Relaxed point defects in Sr3Al3TaSi2O14 (P321)

Each is one defect in a periodic cell, named by the atoms that it adds and removes. Nearby atoms may have rearranged, and its site needn't be the most stable one. Unless it was free, the lattice is the bulk crystal's, which may come from another functional.

O in place of one Al atom (Al8O43Si6Sr9Ta3, charge -3), loosely relaxed in r2SCAN:
69
Lattice="8.2345 0 -5.0062 -4.1173 7.1313 -5.0062 4.1173 7.1313 5.0062" pbc="T T T"
Al 5.205 9.017 -7.567
Al 2.055 7.116 -7.529
Al 5.177 5.25 -7.425
O 0.879 8.228 -6.775
O 4.659 3.806 -6.504
O 5.555 6.504 -6.289
O 2.783 6.321 -6.164
O 4.136 8.8 -6.222
Sr 7.651 6.824 -5.142
Sr 2.368 10.233 -5.057
Sr 6.522 2.969 -4.978
Ta -4.01 7.084 -4.978
Sr 6.555 11.204 -4.999
Sr 2.328 4.183 -4.928
Ta 4.079 7.245 -4.932
Sr -0.37 7.101 -4.807
O 0.035 9.611 -4.168
O 4.103 2.252 -4.023
O 4.112 5.548 -3.899
O -2.607 7.932 -3.874
O 2.924 8.235 -3.938
O 6.993 0.873 -3.781
O 5.635 7.84 -3.799
O 8.238 9.805 -3.801
O 8.172 12.703 -3.737
O 0.923 5.617 -3.481
O 0.477 3.106 -3.385
O 8.67 3.344 -3.379
O 2.76 12.178 -3.431
O 5.17 13.056 -3.376
O 6.745 5.003 -3.319
O 9.186 5.929 -3.266
O 4.787 10.477 -3.294
O -1.562 4.779 -3.248
Si 0.004 4.565 -2.735
Si 8.227 4.746 -2.665
Si 4.207 11.898 -2.717
Al 5.161 5.285 -2.553
Al 10.249 7.122 -2.474
Al 5.195 8.931 -2.488
Si 0.043 9.651 -2.548
Si 4.102 2.304 -2.426
O 0.641 8.134 -2.206
Si 8.229 9.569 -2.241
O -1.512 9.739 -2
O 0.87 10.949 -1.985
O 4.75 3.699 -1.859
O 2.592 2.186 -1.815
O 9.167 8.321 -1.709
O 6.737 9.268 -1.627
O -0.03 1.527 -1.151
O 5.489 6.301 -1.172
O -0.018 4.535 -1.12
O 8.246 4.747 -1.072
O 11.038 6.292 -1.139
O 4.131 8.668 -1.123
O 4.156 11.908 -1.128
O 1.492 13.436 -1.091
O 2.685 6.09 -1.038
O 0.642 8.668 -0.786
Ta 3.921 6.978 -0.092
Sr 2.401 10.174 -0.061
Sr 2.319 3.967 -0.007
Sr 7.552 7.094 -0.016
O 3.98 5.43 1.173
O 2.833 7.967 1.25
O 5.529 7.43 1.439
Al 5.312 5.516 2.328
Al 5.149 8.8 2.465

O in place of one Al atom (Al8O43Si6Sr9Ta3, charge -5), loosely relaxed in r2SCAN:
69
Lattice="8.2345 0 -5.0062 -4.1173 7.1313 -5.0062 4.1173 7.1313 5.0062" pbc="T T T"
Al 5.185 5.378 -7.506
Al 2.189 7.172 -7.503
Al 5.185 9.063 -7.537
O 6.722 9.469 -6.787
O 1.16 8.364 -6.667
O 4.596 3.903 -6.647
O 5.574 6.554 -6.26
O 4.015 8.738 -6.309
O 2.805 6.356 -6.065
Sr 7.775 7.122 -5.253
Sr 2.388 10.183 -5.052
Sr 6.556 11.332 -5.05
Sr 6.422 3.178 -5.009
Sr -0.569 7.044 -4.894
Ta 4.214 7.205 -4.924
Sr 2.277 4.225 -4.819
O 0.075 9.543 -3.952
O 6.874 0.997 -3.879
O 4.137 2.338 -3.883
O 4.199 5.577 -3.874
O 5.82 7.914 -3.926
O -2.696 7.992 -3.863
O 8.223 9.772 -3.942
O 3.396 8.417 -3.713
O 7.998 12.91 -3.649
O 0.815 5.76 -3.543
O -1.598 5.017 -3.359
O 8.808 3.461 -3.312
O 4.827 10.637 -3.344
O 2.652 12.158 -3.318
O 5.064 13.228 -3.267
O 8.884 6.06 -3.195
O 6.554 4.738 -3.018
Si 0.094 4.561 -2.718
Al 5.033 8.964 -2.691
Si 4.169 11.978 -2.687
Si 8.109 4.756 -2.565
Al 10.097 7.186 -2.554
Al 1.149 2.061 -2.532
O 1.748 3.757 -2.4
Si 8.146 9.657 -2.352
Si 4.142 2.248 -2.274
Si 0.053 9.578 -2.346
Al 4.876 5.326 -2.247
O 9.135 8.464 -1.763
O 6.657 9.371 -1.759
O 0.529 11.045 -1.752
O 2.771 1.642 -1.646
O 4.56 3.681 -1.59
O 0.927 8.506 -1.576
O 3.312 5.995 -1.323
O 10.939 6.441 -1.206
O 4.152 8.764 -1.155
O 0.031 1.696 -1.142
O -0.234 4.777 -1.102
O 5.713 6.399 -1.081
O 4.105 11.919 -1.106
O 1.347 13.463 -1.083
O 8.32 4.726 -0.975
Sr 2.409 4.031 -0.135
Ta 4.093 7.163 -0.067
Sr 2.29 10.168 -0.087
Ta 0.011 0.147 -0.035
Sr 7.608 7.264 0.037
O 2.525 7.802 0.965
O 4.011 5.578 1.222
O 5.485 7.856 1.262
O 3.958 10.162 1.58
Al 5.196 5.399 2.464

O in place of one Al atom (Al8O43Si6Sr9Ta3, charge +2, atomic moments summing to 0.9 μB), loosely relaxed in r2SCAN:
69
Lattice="8.2345 0 -5.0062 -4.1173 7.1313 -5.0062 4.1173 7.1313 5.0062" pbc="T T T"
Al 5.259 5.176 -7.622
Al 5.112 8.965 -7.578
Al 1.934 7.191 -7.529
O 6.647 9.408 -6.833
O 1.016 8.385 -6.619
O 5.607 6.302 -6.286
O 3.994 8.573 -6.281
O 2.696 6.208 -6.235
Ta 4.143 6.904 -5.271
Sr 6.429 3.024 -4.963
Sr 2.322 3.959 -4.997
Sr 7.753 7.107 -5.036
Sr -0.618 7.161 -4.979
Sr 2.419 10.157 -4.982
Sr 6.45 11.209 -5.028
O 8.09 9.452 -3.969
O 4.101 2.328 -3.891
O 4.082 5.492 -3.948
O -2.713 7.869 -3.872
O 5.393 8.07 -3.913
O 0.134 9.456 -3.917
O 8.283 12.608 -3.932
O 6.888 0.813 -3.844
O 3.876 8.157 -3.647
O 8.633 3.316 -3.325
O -1.361 4.901 -3.282
O 6.696 5.061 -3.313
O 1.076 5.868 -3.262
O 9.175 5.866 -3.299
O 2.575 12.056 -3.282
O 4.913 13.207 -3.257
O 0.722 3.307 -3.187
O 4.762 10.62 -3.192
Si 8.167 4.742 -2.661
Si 4.066 11.971 -2.585
Si 0.066 4.634 -2.543
Al 5.126 5.293 -2.539
Al 10.188 7.087 -2.515
Al 1.134 1.77 -2.359
O 1.982 6.722 -2.409
Al 5.073 9.073 -2.409
Si 8.174 9.454 -2.377
Si 4.142 2.379 -2.291
Si -0.014 9.538 -2.317
O 8.809 10.853 -1.776
O 4.677 3.812 -1.691
O 9.1 8.256 -1.748
O 6.693 9.24 -1.686
O 0.451 11.01 -1.719
O 2.681 2.102 -1.588
O 0.86 8.464 -1.484
O 2.556 6.077 -1.412
O 5.313 6.52 -1.305
O 1.388 13.684 -1.332
O -0.131 1.626 -1.167
O 10.988 6.264 -1.197
O 8.15 4.73 -1.058
O 0.066 4.753 -0.97
O 4.032 8.878 -1.02
O 4.06 11.98 -0.984
Sr 2.199 10.174 -0.058
Sr 7.623 7.097 -0.05
Ta 4.174 7.287 0.089
Sr 2.372 3.96 0.16
O 4.03 5.591 1.089
O 2.661 7.931 1.111
O 5.544 7.893 1.21
Al 5.127 5.328 2.459
Ta 4.097 7.122 4.968

O in place of one Al atom (Al8O43Si6Sr9Ta3, charge -2, atomic moments summing to 0.9 μB), loosely relaxed in r2SCAN:
69
Lattice="8.2345 0 -5.0062 -4.1173 7.1313 -5.0062 4.1173 7.1313 5.0062" pbc="T T T"
Al 5.208 5.299 -7.455
Al 2.026 7.121 -7.52
Al 5.148 9.019 -7.549
O 0.855 8.24 -6.782
O 4.733 3.754 -6.701
O 2.748 6.307 -6.164
O 5.527 6.499 -6.249
O 4.089 8.791 -6.202
Sr 2.374 10.259 -5.064
Sr 6.494 3 -4.997
Sr 7.525 6.931 -4.987
Ta -4.022 7.106 -4.97
Sr 6.489 11.256 -4.964
Sr 2.336 4.16 -4.935
Ta 3.998 7.239 -4.909
Sr -0.395 7.067 -4.844
O -0.004 9.586 -4.141
O 4.104 2.297 -4.028
O 8.236 9.551 -3.978
O 4.101 5.541 -3.897
O 2.807 8.215 -3.93
O 6.968 0.868 -3.781
O 5.551 7.843 -3.776
O -2.623 7.92 -3.831
O 8.17 12.681 -3.758
O 0.971 5.67 -3.462
O 0.45 3.154 -3.35
O 8.651 3.339 -3.381
O 2.725 12.162 -3.394
O 5.143 13.049 -3.359
O -1.518 4.893 -3.293
O 6.734 5.026 -3.306
O 9.194 5.908 -3.306
O 4.738 10.475 -3.293
Si 0.023 4.644 -2.715
Si 8.221 4.75 -2.672
Si 4.179 11.893 -2.697
Si -0.055 9.775 -2.573
Al 5.14 5.311 -2.524
Al 10.263 7.09 -2.504
Al 5.192 8.955 -2.477
Si 4.096 2.333 -2.426
Si 8.255 9.509 -2.374
O 0.392 8.194 -1.993
O -1.557 9.757 -1.944
O 0.844 10.909 -1.879
O 2.582 2.225 -1.821
O 4.753 3.713 -1.839
O 9.16 8.277 -1.756
O 6.766 9.318 -1.717
O 11.054 6.286 -1.154
O -0.035 1.547 -1.141
O -0.03 4.633 -1.1
O 8.275 4.753 -1.077
O 2.89 6.036 -1.144
O 5.582 6.314 -1.15
O 4.193 8.686 -1.07
O 4.146 11.897 -1.106
O 1.495 13.446 -1.064
O 1.303 8.117 -0.989
Sr 2.266 4.021 -0.058
Ta 4.012 6.97 -0.08
Sr 7.598 7.112 -0.002
Sr 2.482 10.198 -0.018
O 3.987 5.41 1.212
O 2.833 7.944 1.21
O 5.534 7.443 1.464
Al 5.31 5.541 2.373
Al 5.143 8.831 2.477

O in place of one Al atom (Al8O43Si6Sr9Ta3, charge -4, atomic moments summing to 0.9 μB), loosely relaxed in r2SCAN:
69
Lattice="8.2345 0 -5.0062 -4.1173 7.1313 -5.0062 4.1173 7.1313 5.0062" pbc="T T T"
Al 5.086 5.412 -7.472
Al 2.167 7.172 -7.499
Al 5.166 9.058 -7.536
O 6.696 9.507 -6.79
O 4.62 3.877 -6.669
O 1.116 8.321 -6.636
O 4.007 8.733 -6.291
O 5.581 6.543 -6.235
O 2.826 6.331 -6.096
Sr 7.76 7.151 -5.192
Sr 6.425 3.158 -4.972
Sr 2.411 10.197 -5.015
Sr 6.531 11.339 -5.045
Sr 2.312 4.19 -4.93
Sr -0.509 7.087 -4.88
Ta 4.198 7.205 -4.907
O 0.051 9.56 -3.956
O 8.226 9.738 -3.963
O 6.895 0.993 -3.854
O 4.189 2.307 -3.881
O 4.18 5.559 -3.886
O 5.794 7.923 -3.914
O -2.68 7.955 -3.833
O 3.358 8.391 -3.695
O 7.975 12.889 -3.681
O 0.857 5.605 -3.486
O -1.688 5.111 -3.387
O 8.761 3.433 -3.336
O 4.778 10.629 -3.341
O 2.647 12.184 -3.31
O 5.068 13.215 -3.272
O 8.957 6.019 -3.24
O 6.573 4.819 -3.072
Si -0.21 4.655 -2.753
Al 5.02 8.969 -2.675
Si 4.158 11.985 -2.676
Si 8.12 4.761 -2.594
Al 10.121 7.171 -2.568
Al 1.108 2.04 -2.533
O 2.06 3.59 -2.518
Si 8.151 9.632 -2.373
Si 4.176 2.275 -2.274
Al 4.905 5.343 -2.272
Si 0.024 9.588 -2.348
O 9.116 8.424 -1.78
O 6.654 9.394 -1.776
O 0.544 11.04 -1.744
O 2.768 1.739 -1.606
O 4.641 3.693 -1.599
O 0.884 8.486 -1.596
O 3.301 5.979 -1.323
O 10.97 6.457 -1.209
O 0.066 1.72 -1.102
O -0.218 4.759 -1.133
O 5.711 6.42 -1.086
O 4.151 8.782 -1.131
O 4.102 11.933 -1.09
O 1.382 13.49 -1.078
O 8.314 4.735 -1.002
Sr 2.407 4.058 -0.092
Ta 4.098 7.149 -0.078
Sr 2.276 10.114 -0.11
Ta 0.025 0.141 -0.022
Sr 7.629 7.239 0.037
O 2.552 7.834 0.969
O 4.016 5.597 1.235
O 5.48 7.891 1.258
O 3.96 10.236 1.684
Al 5.197 5.404 2.486

O in place of one Ta atom (Al9O43Si6Sr9Ta2, charge +1, atomic moments summing to 1.7 μB), loosely relaxed in r2SCAN:
69
Lattice="8.2345 0 -5.0062 -4.1173 7.1313 -5.0062 4.1173 7.1313 5.0062" pbc="T T T"
O 3.173 8.282 -8.121
Al 4.93 8.908 -7.553
Al 5.332 5.279 -7.368
Al 2.038 7.124 -7.364
O 6.586 9.331 -6.811
O 4.697 3.796 -6.674
O 0.901 8.241 -6.602
O 2.785 6.172 -6.114
O 5.551 6.4 -6.076
O 3.992 8.726 -6.065
Sr 6.523 11.376 -5.085
Sr -0.593 7.054 -5.01
Sr 7.614 7.157 -4.977
Sr 2.313 10.144 -4.952
Sr 6.527 2.885 -4.922
Sr 2.296 3.969 -4.865
Ta 4.085 7.012 -4.889
O -3.545 6.884 -4.429
O -0.064 9.546 -3.991
O 8.139 9.711 -3.989
O 4.183 2.235 -3.897
O 4.059 5.441 -3.779
O 2.684 7.91 -3.83
O 5.486 7.899 -3.828
O 8.333 12.856 -3.741
O -2.589 7.551 -3.599
O 8.818 3.34 -3.372
O 4.743 10.575 -3.387
O -1.473 4.817 -3.272
O 6.777 4.945 -3.286
O 0.889 5.823 -3.251
O 9.255 5.928 -3.285
O 2.636 12.111 -3.349
O 5.122 13.165 -3.336
O 0.599 3.165 -3.051
Si 8.29 4.739 -2.682
Si 4.154 11.952 -2.714
Si 0.006 4.602 -2.563
Al 5.176 9.066 -2.564
Al 5.218 5.206 -2.488
Al 1.861 7.12 -2.508
Si -0.134 9.561 -2.396
Si 8.175 9.601 -2.389
Si 4.113 2.291 -2.292
O 9.036 8.318 -1.845
O 0.809 8.362 -1.753
O 0.443 11.023 -1.772
O 2.612 2.112 -1.653
O 4.708 3.707 -1.696
O 6.694 9.396 -1.717
O 2.724 6.276 -1.257
O 5.503 6.405 -1.261
O 4.005 8.785 -1.301
O 8.333 4.757 -1.079
O 4.122 11.922 -1.112
O -0.078 4.7 -0.966
Sr 7.582 7.126 -0.08
Ta 4.069 7.183 -0.143
Sr 2.31 10.215 -0.11
Sr 2.374 4.122 -0.049
O 2.634 8.054 0.912
O 5.505 7.917 1.008
O 4.019 5.607 1.075
Al 1.972 7.305 2.318
Al 5.146 5.372 2.372
Al 5.223 8.588 2.615
O 5.725 6.79 3.305
O 3.164 6.908 3.57
O 3.64 8.344 3.552

O in place of one Ta atom (Al9O43Si6Sr9Ta2, charge -1, atomic moments summing to 1.7 μB), loosely relaxed in r2SCAN:
69
Lattice="8.2345 0 -5.0062 -4.1173 7.1313 -5.0062 4.1173 7.1313 5.0062" pbc="T T T"
O 5.533 7.371 -8.227
Al 4.736 8.89 -7.58
Al 5.28 5.555 -7.523
Al 2.057 7.265 -7.476
O 4.694 3.941 -6.818
O 6.546 9.248 -6.841
O 0.833 8.278 -6.653
O 2.938 6.356 -6.255
O 5.634 6.36 -5.972
O 4.076 8.876 -5.941
Sr 6.399 11.109 -5.149
Sr 6.611 2.915 -5.04
Sr 2.427 4.195 -5.029
Sr -0.662 7.095 -4.934
Sr 7.724 7.142 -4.884
Ta 4.185 7.218 -4.931
Sr 2.282 10.243 -4.88
O 8.34 12.425 -4.062
O -0.141 9.399 -4.042
O 8.231 9.534 -3.966
O 4.094 2.327 -3.931
O 4.041 5.596 -3.772
O 2.756 8.015 -3.787
O 5.583 7.974 -3.766
O 7.233 1.206 -3.353
O 0.622 3.344 -3.399
O 0.972 5.898 -3.36
O 8.843 3.415 -3.301
O -1.437 4.96 -3.269
O 6.776 4.965 -3.289
O 4.688 10.623 -3.271
O 5.078 13.224 -3.326
O 9.215 6.066 -3.135
O 2.559 12.219 -3.106
Si 0.063 4.71 -2.684
Si 8.284 4.818 -2.619
Si 4.127 12.042 -2.631
Al 5.2 5.26 -2.515
Al 1.951 7.109 -2.537
Al 5.212 9.102 -2.489
Si -0.183 9.387 -2.438
Si 8.278 9.626 -2.366
Si 4.049 2.338 -2.329
O 0.748 8.187 -1.797
O 0.49 10.759 -1.839
O 2.513 2.129 -1.718
O 4.646 3.752 -1.72
O 9.205 8.434 -1.681
O 6.777 9.417 -1.701
O 2.763 6.255 -1.256
O 5.543 6.439 -1.27
O 4.07 8.784 -1.211
O 0.114 4.648 -1.086
O 8.206 4.773 -1.011
O 4.24 12.033 -1.034
O 1.44 13.117 -0.892
Ta 4.085 7.139 -0.097
Sr 7.584 7.189 -0.056
Sr 2.315 10.274 -0.066
Sr 2.362 4.1 -0.011
O 0.34 13.485 -0.001
O 4.15 5.442 0.947
O 2.662 7.974 0.941
O 5.472 7.788 1.177
Al 5.071 8.939 2.435
Al 4.884 5.28 2.542
Al 2.319 7.456 2.597
O 3.136 5.934 3.225
O 3.655 8.524 3.351

O in place of one Ta atom (Al9O43Si6Sr9Ta2, charge -3), loosely relaxed in r2SCAN:
69
Lattice="8.2345 0 -5.0062 -4.1173 7.1313 -5.0062 4.1173 7.1313 5.0062" pbc="T T T"
Al 4.838 8.809 -7.686
Al 2.333 6.876 -7.645
Al 5.046 5.241 -7.443
O 6.592 9.141 -6.92
O 4.81 3.681 -6.589
O 5.409 6.43 -6.193
O 4.13 8.857 -5.997
O 2.591 6.448 -5.924
Sr -0.323 7.145 -5.124
Sr 6.522 11.371 -5.051
Sr 6.652 2.795 -4.97
Sr 2.44 4.129 -5.04
O -3.359 7.051 -4.962
Sr 7.627 7.102 -4.955
Ta 4.082 7.241 -4.953
Sr 2.332 10.284 -4.935
O 4.069 2.38 -4.024
O -2.457 7.772 -4.007
O 0.054 9.498 -3.977
O 8.322 9.534 -3.901
O 4.045 5.579 -3.805
O 5.57 7.885 -3.771
O 2.757 8.075 -3.709
O 0.603 3.439 -3.398
O 7.338 1.1 -3.329
O 8.849 3.379 -3.325
O -1.622 4.887 -3.279
O 6.762 4.914 -3.334
O 9.17 6.013 -3.306
O 4.648 10.543 -3.303
O 4.98 13.131 -3.332
O 0.799 6.012 -3.247
O 7.607 12.608 -3.182
O 2.502 12.129 -3.047
Si -0.089 4.745 -2.678
Si 8.291 4.801 -2.685
Al 5.206 5.25 -2.555
Si 4.074 11.941 -2.62
Al 1.941 7.142 -2.482
Al 5.202 9.038 -2.519
Si 4.095 2.33 -2.42
Si -0.116 9.445 -2.38
Si 8.309 9.473 -2.298
O 5.012 1.118 -1.877
O 2.545 2.207 -1.787
O 4.689 3.732 -1.764
O 9.164 8.215 -1.658
O 0.855 8.297 -1.679
O 6.77 9.333 -1.718
O 0.428 10.832 -1.661
O 2.776 6.207 -1.274
O 5.565 6.368 -1.259
O 4.081 8.72 -1.224
O -0.025 4.676 -1.077
O 8.23 4.802 -1.072
O 4.234 11.875 -1.027
O 1.62 13.523 -1.008
Ta 4.109 7.076 -0.075
Sr 2.368 10.148 -0.082
Sr 2.376 4.086 0.019
Sr 7.571 7.133 -0.003
O 2.676 7.889 0.934
O 4.19 5.461 1.012
O 5.476 7.879 1.128
Al 5.075 9.003 2.417
Al 2.372 7.366 2.623
Al 4.763 5.397 2.729
O 3.587 8.673 3.232
O 3.143 5.964 3.351

O in place of one Ta atom (Al9O43Si6Sr9Ta2, charge -5), loosely relaxed in r2SCAN:
69
Lattice="8.2345 0 -5.0062 -4.1173 7.1313 -5.0062 4.1173 7.1313 5.0062" pbc="T T T"
Al 5.24 5.837 -7.696
Al 2.402 6.847 -7.669
Al 4.817 8.822 -7.593
O 6.542 9.423 -6.707
O 4.779 3.714 -6.573
O 0.786 8.258 -6.632
O 5.46 6.307 -5.974
O 2.662 6.373 -5.965
O 4.115 8.783 -5.925
Sr 6.557 2.87 -4.963
Sr 2.442 4.071 -5.014
Sr -0.713 7.13 -5.01
Sr 2.274 10.163 -4.959
Sr 6.588 11.404 -5.035
Sr 7.603 7.139 -4.921
Ta 4.079 7.152 -4.904
O -0.174 9.507 -3.966
O 4.088 2.332 -3.897
O 8.296 9.522 -3.881
O 3.942 5.54 -3.688
O 5.554 7.803 -3.696
O 2.718 8.057 -3.705
O 9.113 5.968 -3.381
O 7.218 1.206 -3.267
O 8.814 3.35 -3.344
O 0.578 3.361 -3.334
O -1.565 4.894 -3.297
O 6.714 4.89 -3.305
O 0.832 5.951 -3.31
O -2.513 7.469 -3.291
O 4.894 10.539 -3.305
O 2.663 11.935 -3.286
O 7.722 12.746 -3.29
O 5.047 13.146 -3.344
Si -0.054 4.711 -2.675
Si 8.264 4.776 -2.701
Si 4.161 11.894 -2.687
Al 5.181 5.254 -2.507
Al 1.87 7.136 -2.509
Al 5.254 9.014 -2.494
Si -0.22 9.484 -2.361
Si 4.075 2.33 -2.288
Si 8.325 9.522 -2.266
O 0.504 10.828 -1.753
O 2.507 2.335 -1.706
O 4.689 3.756 -1.687
O 0.707 8.251 -1.749
O 6.796 9.262 -1.659
O 9.162 8.212 -1.647
O 5.53 6.414 -1.255
O 4.023 8.776 -1.278
O 2.703 6.305 -1.229
O -0.004 4.723 -1.074
O 8.228 4.786 -1.092
O 4.241 11.856 -1.082
O 1.493 13.068 -0.779
Ta 4.092 7.166 -0.083
Sr 2.362 10.262 -0.106
Sr 7.56 7.094 0.044
Sr 2.324 4.204 0.056
O 4.203 5.542 0.991
O 2.69 7.965 1.001
O 5.479 8.064 0.97
Al 5.111 8.869 2.517
Al 4.709 5.427 2.72
Al 2.408 7.444 2.69
O 5.789 6.914 3.047
O 3.062 5.945 3.299
O 3.604 8.659 3.367

O in place of one Ta atom (Al9O43Si6Sr9Ta2, charge -7), loosely relaxed in r2SCAN:
69
Lattice="8.2345 0 -5.0062 -4.1173 7.1313 -5.0062 4.1173 7.1313 5.0062" pbc="T T T"
Al 5.204 5.901 -8.317
Al 2.297 6.975 -7.567
Al 4.825 8.838 -7.628
O 6.603 9.397 -6.762
O 0.856 8.224 -6.677
O 4.636 3.579 -6.435
O 5.444 6.386 -6.204
O 4.155 8.787 -5.957
O 2.583 6.398 -5.88
Sr -0.824 7.048 -5.181
Sr 6.556 2.895 -5.027
Sr 2.441 4.008 -5.042
Ta 4.16 7.078 -5.02
Sr 7.638 7.132 -4.996
Sr 2.328 10.117 -4.974
Sr 6.745 11.408 -4.934
O -0.112 9.475 -4.032
O 4.094 2.27 -3.898
O 4.03 5.474 -3.781
O 8.24 9.483 -3.825
O 5.584 7.738 -3.737
O 2.828 8.067 -3.729
O -2.543 7.599 -3.536
O 8.852 3.37 -3.354
O 9.164 5.97 -3.382
O 2.773 11.923 -3.446
O 7.189 1.282 -3.26
O 6.754 4.917 -3.337
O 0.823 6.033 -3.275
O 5.001 10.532 -3.273
O 5.029 13.184 -3.309
O 0.732 3.421 -3.237
O 7.583 12.85 -3.168
O -1.496 4.864 -3.138
Si 8.295 4.788 -2.712
Si 4.194 11.878 -2.725
Si 0.029 4.742 -2.606
Al 5.211 5.254 -2.533
Al 1.935 7.199 -2.533
Al 5.188 8.929 -2.524
Si -0.16 9.529 -2.424
Si 4.115 2.311 -2.298
Si 8.245 9.422 -2.207
O 0.51 10.904 -1.878
O 0.79 8.332 -1.757
Al 0.59 12.767 -1.808
O 2.585 2.328 -1.67
O 4.765 3.728 -1.725
O 9.113 8.126 -1.629
O 6.718 9.12 -1.644
O 2.715 6.278 -1.264
O 3.919 8.762 -1.346
O 5.482 6.372 -1.238
O 8.222 4.782 -1.112
O 4.164 11.856 -1.113
O 0.095 4.762 -0.995
Sr 2.31 10.303 -0.056
O 1.136 12.456 -0.065
Ta 4.053 7.177 -0.044
Sr 2.396 4.212 0.077
Sr 7.472 7.016 0.11
O 5.422 8.225 0.816
O 2.592 7.983 0.964
O 4.145 5.708 1.16
Al 5.198 8.739 2.536
Al 2.371 7.451 2.664
O 5.743 7.066 3.04
O 3.571 8.716 3.267
O 2.988 6.048 3.489

O in place of one Ta atom (Al9O43Si6Sr9Ta2, charge +2, atomic moments summing to 2.6 μB), loosely relaxed in r2SCAN:
69
Lattice="8.2345 0 -5.0062 -4.1173 7.1313 -5.0062 4.1173 7.1313 5.0062" pbc="T T T"
O 3.172 8.281 -8.141
Al 4.922 8.9 -7.584
Al 5.335 5.249 -7.362
Al 2.041 7.128 -7.373
O 6.588 9.306 -6.85
O 4.689 3.777 -6.668
O 0.923 8.238 -6.582
O 2.795 6.164 -6.129
O 5.545 6.384 -6.089
O 4.006 8.714 -6.083
Sr 6.486 11.256 -5.083
Sr -0.543 7.046 -4.999
Sr 7.588 7.163 -5.018
Sr 6.483 2.958 -4.873
Sr 2.285 3.952 -4.871
Ta 4.078 6.98 -4.89
Sr 2.333 10.126 -4.948
O -3.547 6.846 -4.446
O -0.039 9.582 -4.005
O 8.149 9.674 -3.979
O 4.185 2.242 -3.876
O 4.063 5.426 -3.77
O 2.686 7.884 -3.834
O 5.472 7.901 -3.843
O 8.354 12.816 -3.78
O -2.596 7.529 -3.637
O 8.802 3.341 -3.379
O 4.723 10.573 -3.386
O 2.63 12.12 -3.36
O -1.466 4.796 -3.261
O 6.766 4.959 -3.263
O 9.228 5.931 -3.33
O 5.125 13.164 -3.342
O 0.896 5.805 -3.224
O 0.622 3.153 -3.015
Si 8.285 4.741 -2.688
Si 4.151 11.961 -2.717
Al 5.17 9.066 -2.574
Si 0.009 4.588 -2.538
Al 5.21 5.205 -2.46
Al 1.868 7.11 -2.499
Si -0.124 9.568 -2.412
Si 8.173 9.578 -2.379
Si 4.14 2.289 -2.27
O 9.046 8.297 -1.828
O 0.82 8.369 -1.771
O 0.436 11.029 -1.765
O 4.725 3.704 -1.674
O 6.689 9.37 -1.719
O 2.645 2.111 -1.615
O 4.004 8.8 -1.299
O 2.731 6.286 -1.23
O 5.478 6.374 -1.199
O 8.366 4.781 -1.088
O 4.113 11.927 -1.115
O -0.096 4.693 -0.944
Sr 7.591 7.117 -0.058
Ta 4.066 7.235 -0.14
Sr 2.289 10.255 -0.13
Sr 2.373 4.127 -0.03
O 2.619 8.108 0.902
O 5.523 7.939 1
O 3.922 5.715 1.208
Al 1.906 7.308 2.236
Al 5.164 5.375 2.385
Al 5.313 8.604 2.601
O 5.717 6.811 3.312
O 3.213 7.021 3.514
O 3.626 8.368 3.48

O in place of one Ta atom (Al9O43Si6Sr9Ta2, charge -2, atomic moments summing to 0.9 μB), loosely relaxed in r2SCAN:
69
Lattice="8.2345 0 -5.0062 -4.1173 7.1313 -5.0062 4.1173 7.1313 5.0062" pbc="T T T"
Al 4.755 8.828 -7.619
Al 5.324 5.609 -7.544
Al 2.036 7.277 -7.463
O 4.714 3.948 -6.84
O 6.567 9.301 -6.807
O 0.806 8.28 -6.636
O 2.902 6.363 -6.234
O 4.079 8.85 -5.967
O 5.607 6.323 -5.93
Sr 6.41 11.191 -5.198
Sr 6.619 2.891 -5.052
Sr 2.433 4.193 -5.043
Sr -0.689 7.112 -4.89
Ta 4.179 7.218 -4.936
Sr 7.702 7.163 -4.896
Sr 2.281 10.265 -4.87
O 8.348 12.447 -4.053
O -0.141 9.423 -4.023
O 8.263 9.533 -3.98
O 4.073 2.328 -3.918
O 2.755 8.042 -3.78
O 5.575 7.979 -3.769
O 3.994 5.605 -3.749
O 0.649 3.345 -3.41
O 0.982 5.9 -3.363
O 7.2 1.204 -3.349
O 8.832 3.387 -3.313
O -1.417 4.933 -3.272
O 6.725 4.895 -3.308
O 4.681 10.638 -3.269
O 5.063 13.232 -3.321
O 9.11 6.068 -3.18
O -2.627 7.356 -3.24
O 2.545 12.244 -3.082
Si 0.084 4.703 -2.69
Si 8.243 4.793 -2.648
Si 4.109 12.053 -2.618
Al 5.176 5.25 -2.522
Al 1.966 7.109 -2.542
Al 5.218 9.113 -2.495
Si -0.172 9.399 -2.416
Si 8.307 9.625 -2.379
Si 4.031 2.341 -2.314
O 0.749 8.174 -1.802
O 0.554 10.748 -1.825
O 2.499 2.139 -1.696
O 4.624 3.754 -1.704
O 9.224 8.42 -1.689
O 6.797 9.42 -1.721
O 2.769 6.26 -1.254
O 5.556 6.446 -1.303
O 4.085 8.789 -1.21
O 0.132 4.647 -1.092
O 8.172 4.764 -1.035
O 4.237 12.032 -1.022
O 1.437 13.151 -0.879
Ta 4.109 7.126 -0.097
Sr 7.582 7.183 -0.075
Sr 2.334 10.251 -0.054
Sr 2.36 4.124 0.031
O 0.368 13.53 0.04
O 4.219 5.431 0.905
O 2.686 7.93 0.957
O 5.491 7.806 1.165
Al 5.073 8.939 2.436
Al 4.796 5.299 2.582
Al 2.352 7.379 2.623
O 3.117 5.86 3.201
O 3.661 8.534 3.343
